Relaxed point defects in In3AlP4 (P-43m)

Each is one defect in a periodic cell, named by the atoms that it adds and removes. Nearby atoms may have rearranged, and its site needn't be the most stable one. Unless it was free, the lattice is the bulk crystal's, which may come from another functional.

One interstitial Br atom (Al6BrIn18P24, charge -1), relaxed in r2SCAN:
49
Lattice="-5.7942 -5.7942 5.7942 -5.7942 5.7942 5.7942 -5.7942 0 -11.5883" pbc="T T T"
In -8.659 -0.024 -8.707
P -7.156 1.434 -7.263
Al -5.691 0.126 -5.927
In -8.715 -2.867 -5.806
In -8.664 2.883 -5.809
P -10.371 -4.597 -4.608
P -7.018 -1.19 -4.595
P -10.2 1.389 -4.431
In -11.544 -2.873 -2.959
In -2.928 -0.029 -2.966
Br -8.646 -2.952 -2.943
In -5.806 -2.867 -2.883
In -14.436 -0.028 -2.851
In -8.665 0.008 -2.922
In -11.584 2.891 -2.912
P -4.411 -1.371 -1.375
P -12.98 1.423 -1.365
P -7.155 1.389 -1.386
P -10.176 4.403 -1.422
P -10.308 -1.222 -1.258
In -8.622 -2.873 -0.02
Al -5.77 0.018 -0.003
In -8.693 2.882 -0.013
Al -11.647 0.094 0.087
P -10.157 -4.359 1.339
P -12.97 -1.394 1.392
P -7.134 -1.358 1.389
P -10.202 1.419 1.429
P -4.365 1.362 1.367
P -7.167 4.319 1.425
In -11.564 -2.903 2.887
In -5.782 -2.917 2.89
In -14.471 -0.012 2.881
In -8.701 -0.024 2.894
In -5.781 2.804 2.889
P -7.202 -4.465 4.329
P -10.141 -1.456 4.426
P -4.43 -1.358 4.39
P -7.2 1.362 4.406
P -4.404 4.328 4.356
P -12.786 1.197 4.588
Al -5.897 5.646 5.664
In -8.619 -2.951 5.784
Al -5.797 0.02 5.779
In -8.747 2.838 5.782
Al -11.479 -0.149 5.915
P -7.158 -1.367 7.148
P -7.228 4.331 7.144
P -10.165 1.328 7.24

One interstitial Br atom (Al6BrIn18P24, charge +1), loosely relaxed in r2SCAN:
49
Lattice="-5.7942 -5.7942 5.7942 -5.7942 5.7942 5.7942 -5.7942 0 -11.5883" pbc="T T T"
P -7.193 1.398 -7.252
P -10.193 -1.4 -7.182
Al -5.755 0.104 -5.867
In -8.429 -2.646 -5.814
In -8.722 2.853 -5.81
Br -11.196 -4.231 -5.339
P -12.975 -1.389 -4.397
P -7.016 -1.201 -4.367
P -10.218 1.357 -4.427
P -9.583 -3.787 -3.776
In -3.094 -0.086 -3.095
In -5.811 -2.878 -2.868
In -8.679 0.048 -2.902
In -11.612 2.843 -2.929
In -11.604 -2.621 -2.616
P -4.433 -1.392 -1.383
P -13.013 1.385 -1.366
P -7.172 1.412 -1.396
P -10.258 4.391 -1.415
P -10.139 -1.182 -1.217
In -8.634 -2.838 0.014
Al -5.807 0.004 -0.033
In -8.733 2.871 -0.034
Al -11.616 0.099 0.092
P -10.231 -4.308 1.287
P -4.416 1.363 1.319
P -7.224 4.372 1.336
P -13.003 -1.392 1.352
P -7.143 -1.353 1.401
P -10.222 1.437 1.438
In -2.936 -0.001 2.834
In -5.849 2.801 2.8
In -11.597 -2.879 2.886
In -5.814 -2.93 2.891
In -8.713 -0.013 2.881
In -14.401 -0.109 3.001
P -7.401 -4.495 4.183
P -4.44 4.287 4.302
P -10.213 -1.382 4.402
P -7.195 1.348 4.394
P -12.951 1.391 4.455
Al -6.246 5.326 5.348
In -8.7 -2.919 5.762
Al -11.603 -0.032 5.803
Al -5.805 -0.019 5.781
In -8.786 2.788 5.754
P -10.257 1.339 7.188
P -7.294 4.277 7.155
In -8.731 0 8.681

One interstitial Br atom (Al6BrIn18P24, atomic moments summing to 0.5 μB), loosely relaxed in r2SCAN:
49
Lattice="-5.7942 -5.7942 5.7942 -5.7942 5.7942 5.7942 -5.7942 0 -11.5883" pbc="T T T"
P -7.2 1.419 -7.293
Al -5.76 0.129 -5.915
In -8.511 -2.682 -5.781
In -8.726 2.866 -5.829
Br -11.058 -4.414 -5.23
P -12.964 -1.409 -4.413
P -7.017 -1.166 -4.429
P -10.229 1.363 -4.441
P -9.23 -3.504 -3.456
In -3.133 -0.075 -3.13
In -5.9 -2.876 -2.874
In -14.495 -0.029 -2.884
In -8.695 0.019 -2.919
In -11.633 2.856 -2.947
In -11.541 -2.675 -2.704
P -10.255 4.414 -1.455
P -4.471 -1.393 -1.41
P -13.021 1.402 -1.355
P -7.191 1.405 -1.408
P -10.183 -1.16 -1.213
In -8.758 2.875 -0.056
In -8.635 -2.832 -0.033
Al -5.816 0.005 -0.038
Al -11.63 0.119 0.105
P -10.251 -4.288 1.248
P -4.419 1.358 1.311
P -7.242 4.348 1.342
P -13.029 -1.367 1.358
P -7.15 -1.357 1.395
P -10.243 1.457 1.452
In -2.939 -0.019 2.823
In -5.868 2.777 2.797
In -5.837 -2.952 2.905
In -11.617 -2.875 2.874
In -8.736 -0.023 2.873
In -14.385 -0.024 3.014
P -7.438 -4.524 4.138
P -4.467 4.27 4.28
P -10.206 -1.412 4.412
P -4.421 -1.398 4.397
P -7.222 1.337 4.391
P -12.87 1.345 4.551
Al -6.257 5.372 5.332
In -8.666 -2.956 5.745
In -8.825 2.786 5.734
Al -5.818 -0.019 5.773
Al -11.552 -0.075 5.869
P -7.321 4.266 7.118
P -10.228 1.324 7.227
